Relaxed structures from a DFT study of atomic O adsorbed on Rh(111) precovered with 11.9 O per nm²

They can include metastable forms and reference structures, such as a clean host or a free molecule. Learned potentials proposed many of the starting structures, and made any amorphous part.

A slab (O13Rh64), relaxed in rev-vdW-DF2 with the first 32 atoms held:
77
Lattice="10.7803 0 0 -5.3901 9.336 0 0 0 20" pbc="T T F"
Rh 0 1.556 6
Rh 2.695 1.556 6
Rh 5.39 1.556 6
Rh 8.085 1.556 6
Rh -1.347 3.89 6
Rh 1.347 3.89 6
Rh 4.043 3.89 6
Rh 6.738 3.89 6
Rh -2.695 6.224 6
Rh 0 6.224 6
Rh 2.695 6.224 6
Rh 5.39 6.224 6
Rh -4.043 8.558 6
Rh -1.348 8.558 6
Rh 1.348 8.558 6
Rh 4.043 8.558 6
Rh 1.347 0.778 8.2
Rh 4.043 0.778 8.2
Rh 6.738 0.778 8.2
Rh 9.433 0.778 8.2
Rh 0 3.112 8.2
Rh 2.695 3.112 8.2
Rh 5.39 3.112 8.2
Rh 8.085 3.112 8.2
Rh -1.347 5.446 8.2
Rh 1.347 5.446 8.2
Rh 4.043 5.446 8.2
Rh 6.738 5.446 8.2
Rh -2.695 7.78 8.2
Rh 0 7.78 8.2
Rh 2.695 7.78 8.2
Rh 5.39 7.78 8.2
Rh -0.001 4.669 10.31
Rh 5.391 0.005 10.37
Rh -1.345 2.333 10.383
Rh 1.351 2.33 10.38
Rh 4.05 2.33 10.369
Rh 6.734 2.331 10.369
Rh -2.696 4.668 10.38
Rh 2.701 4.667 10.38
Rh 5.391 4.671 10.376
Rh -4.043 7.002 10.391
Rh -1.348 7.003 10.38
Rh 1.35 7 10.383
Rh 4.048 7.002 10.395
Rh -5.387 9.331 10.395
Rh -2.697 9.334 10.376
Rh 2.699 9.334 10.376
Rh 2.742 1.604 12.582
Rh 8.026 1.607 12.58
Rh 4.025 3.825 12.582
Rh 6.749 3.826 12.584
Rh -1.355 3.889 12.606
Rh 1.344 3.892 12.613
Rh -0.002 6.231 12.605
Rh -1.286 8.58 12.585
Rh 1.273 8.584 12.58
Rh -0.008 1.555 12.74
Rh -2.704 6.23 12.732
Rh 2.692 6.232 12.739
Rh 5.384 6.18 12.739
Rh -4.008 8.585 12.739
Rh 3.989 8.589 12.743
Rh 5.384 1.559 12.999
O -0.007 3.145 13.847
O -1.325 5.434 13.838
O 1.315 5.436 13.846
O 1.449 0.855 13.867
O 9.316 0.859 13.87
O 4.027 5.319 13.867
O 6.745 5.321 13.867
O -2.584 7.836 13.868
O 2.567 7.84 13.87
O 5.382 7.785 13.89
O 3.887 2.424 13.98
O 6.879 2.424 13.981
O -0.007 9.169 13.981

A slab (O13Rh64), relaxed in rev-vdW-DF2 with the first 32 atoms held:
77
Lattice="10.7803 0 0 -5.3901 9.336 0 0 0 20" pbc="T T F"
Rh 0 1.556 6
Rh 2.695 1.556 6
Rh 5.39 1.556 6
Rh 8.085 1.556 6
Rh -1.347 3.89 6
Rh 1.347 3.89 6
Rh 4.043 3.89 6
Rh 6.738 3.89 6
Rh -2.695 6.224 6
Rh 0 6.224 6
Rh 2.695 6.224 6
Rh 5.39 6.224 6
Rh -4.043 8.558 6
Rh -1.348 8.558 6
Rh 1.348 8.558 6
Rh 4.043 8.558 6
Rh 1.347 0.778 8.2
Rh 4.043 0.778 8.2
Rh 6.738 0.778 8.2
Rh 9.433 0.778 8.2
Rh 0 3.112 8.2
Rh 2.695 3.112 8.2
Rh 5.39 3.112 8.2
Rh 8.085 3.112 8.2
Rh -1.347 5.446 8.2
Rh 1.347 5.446 8.2
Rh 4.043 5.446 8.2
Rh 6.738 5.446 8.2
Rh -2.695 7.78 8.2
Rh 0 7.78 8.2
Rh 2.695 7.78 8.2
Rh 5.39 7.78 8.2
Rh 6.743 2.337 10.348
Rh 0.002 4.676 10.339
Rh 5.393 0.016 10.394
Rh -1.346 2.334 10.38
Rh 1.353 2.332 10.381
Rh 4.043 2.336 10.35
Rh -2.691 4.668 10.383
Rh 2.698 4.666 10.38
Rh 5.392 4.674 10.373
Rh -4.042 7.002 10.395
Rh -1.348 6.993 10.37
Rh 1.347 6.992 10.373
Rh 4.045 7.002 10.399
Rh -5.388 9.331 10.381
Rh -2.69 9.327 10.382
Rh 2.694 9.327 10.382
Rh 2.744 1.571 12.582
Rh 8.019 1.577 12.581
Rh 4.014 3.813 12.594
Rh 6.76 3.814 12.596
Rh -1.359 3.878 12.605
Rh 1.346 3.877 12.61
Rh -1.321 8.589 12.589
Rh 1.305 8.59 12.59
Rh -0.011 1.563 12.706
Rh 5.382 1.573 12.664
Rh -4.039 8.578 12.713
Rh 4.018 8.58 12.72
Rh -2.709 6.209 12.756
Rh 2.699 6.21 12.758
Rh 5.385 6.156 12.755
Rh -0.005 6.248 12.875
O -0.007 3.134 13.836
O 1.431 0.851 13.853
O 9.329 0.855 13.857
O 4.004 2.293 13.914
O 6.753 2.296 13.914
O -1.403 5.348 13.908
O 1.393 5.349 13.91
O 4.039 5.29 13.883
O 6.732 5.292 13.883
O 5.382 7.773 13.883
O -2.634 7.851 13.855
O 2.616 7.851 13.859
O -0.008 7.963 13.902

A slab (O13Rh64), relaxed in rev-vdW-DF2 with the first 32 atoms held:
77
Lattice="10.7803 0 0 -5.3901 9.336 0 0 0 20" pbc="T T F"
Rh 0 1.556 6
Rh 2.695 1.556 6
Rh 5.39 1.556 6
Rh 8.085 1.556 6
Rh -1.347 3.89 6
Rh 1.347 3.89 6
Rh 4.043 3.89 6
Rh 6.738 3.89 6
Rh -2.695 6.224 6
Rh 0 6.224 6
Rh 2.695 6.224 6
Rh 5.39 6.224 6
Rh -4.043 8.558 6
Rh -1.348 8.558 6
Rh 1.348 8.558 6
Rh 4.043 8.558 6
Rh 1.347 0.778 8.2
Rh 4.043 0.778 8.2
Rh 6.738 0.778 8.2
Rh 9.433 0.778 8.2
Rh 0 3.112 8.2
Rh 2.695 3.112 8.2
Rh 5.39 3.112 8.2
Rh 8.085 3.112 8.2
Rh -1.347 5.446 8.2
Rh 1.347 5.446 8.2
Rh 4.043 5.446 8.2
Rh 6.738 5.446 8.2
Rh -2.695 7.78 8.2
Rh 0 7.78 8.2
Rh 2.695 7.78 8.2
Rh 5.39 7.78 8.2
Rh 1.352 7 10.338
Rh -5.382 9.33 10.346
Rh 2.694 0.002 10.37
Rh -1.343 2.336 10.384
Rh 1.342 2.327 10.363
Rh 4.047 2.333 10.395
Rh 6.742 2.334 10.381
Rh 0 4.666 10.367
Rh 2.706 4.672 10.356
Rh 5.396 4.663 10.396
Rh 8.077 4.671 10.373
Rh -4.036 6.995 10.409
Rh -1.345 7.002 10.384
Rh 4.05 7.001 10.385
Rh 0.002 9.333 10.379
Rh 2.699 9.33 10.378
Rh 1.308 3.894 12.502
Rh -0.022 1.597 12.626
Rh -1.257 3.884 12.611
Rh 0.076 6.225 12.597
Rh 2.628 6.272 12.593
Rh 1.342 8.477 12.596
Rh -1.327 8.554 12.591
Rh 4.028 8.561 12.594
Rh 5.393 1.537 12.705
Rh 8.081 1.532 12.688
Rh 6.75 3.894 12.73
Rh 5.361 6.233 12.741
Rh 2.675 1.592 12.766
Rh 3.977 3.931 12.753
Rh -2.628 6.205 12.751
Rh -4.042 8.564 12.815
O 6.746 0.652 13.844
O 9.442 0.759 13.835
O 8.194 3.117 13.843
O 4.067 0.713 13.864
O 1.276 0.866 13.901
O 5.369 3.1 13.886
O 2.502 3.234 13.881
O -1.168 5.406 13.871
O 3.905 5.535 13.877
O 6.751 5.456 13.895
O 1.328 7 13.936
O -2.571 7.789 13.893
O 5.284 7.799 13.89

A slab (O13Rh64), relaxed in rev-vdW-DF2 with the first 32 atoms held:
77
Lattice="10.7803 0 0 -5.3901 9.336 0 0 0 20" pbc="T T F"
Rh 0 1.556 6
Rh 2.695 1.556 6
Rh 5.39 1.556 6
Rh 8.085 1.556 6
Rh -1.347 3.89 6
Rh 1.347 3.89 6
Rh 4.043 3.89 6
Rh 6.738 3.89 6
Rh -2.695 6.224 6
Rh 0 6.224 6
Rh 2.695 6.224 6
Rh 5.39 6.224 6
Rh -4.043 8.558 6
Rh -1.348 8.558 6
Rh 1.348 8.558 6
Rh 4.043 8.558 6
Rh 1.347 0.778 8.2
Rh 4.043 0.778 8.2
Rh 6.738 0.778 8.2
Rh 9.433 0.778 8.2
Rh 0 3.112 8.2
Rh 2.695 3.112 8.2
Rh 5.39 3.112 8.2
Rh 8.085 3.112 8.2
Rh -1.347 5.446 8.2
Rh 1.347 5.446 8.2
Rh 4.043 5.446 8.2
Rh 6.738 5.446 8.2
Rh -2.695 7.78 8.2
Rh 0 7.78 8.2
Rh 2.695 7.78 8.2
Rh 5.39 7.78 8.2
Rh -2.693 9.335 10.337
Rh 1.352 2.333 10.381
Rh 4.043 2.334 10.384
Rh 6.75 2.341 10.36
Rh 9.425 2.338 10.36
Rh 0.013 4.674 10.374
Rh 2.697 4.67 10.392
Rh 5.379 4.674 10.373
Rh 8.085 4.654 10.36
Rh -4.042 7.002 10.384
Rh -1.345 7.002 10.383
Rh 1.35 7 10.392
Rh 4.042 6.999 10.392
Rh -5.387 9.333 10.381
Rh 0.002 9.334 10.383
Rh 2.696 9.322 10.374
Rh 2.691 1.48 12.604
Rh -0.003 1.558 12.569
Rh 5.378 1.557 12.567
Rh 8.077 1.614 12.637
Rh -1.402 3.868 12.637
Rh 6.78 3.866 12.639
Rh -2.701 6.234 12.567
Rh -3.979 8.6 12.604
Rh -1.428 8.604 12.601
Rh 1.331 3.86 12.739
Rh 4.047 3.859 12.739
Rh -0.047 6.239 12.745
Rh 2.685 6.23 12.719
Rh 5.419 6.236 12.739
Rh 1.311 8.591 12.745
Rh 4.06 8.588 12.739
O 5.442 3.049 13.85
O 6.818 5.433 13.85
O 6.702 0.867 13.854
O 9.454 0.864 13.851
O 2.689 2.965 13.871
O -0.063 3.05 13.85
O -1.443 5.433 13.854
O 1.325 5.442 13.889
O 4.05 5.442 13.887
O 2.687 7.801 13.889
O -0.143 7.863 13.873
O 5.515 7.859 13.871
O 2.684 0.006 13.951
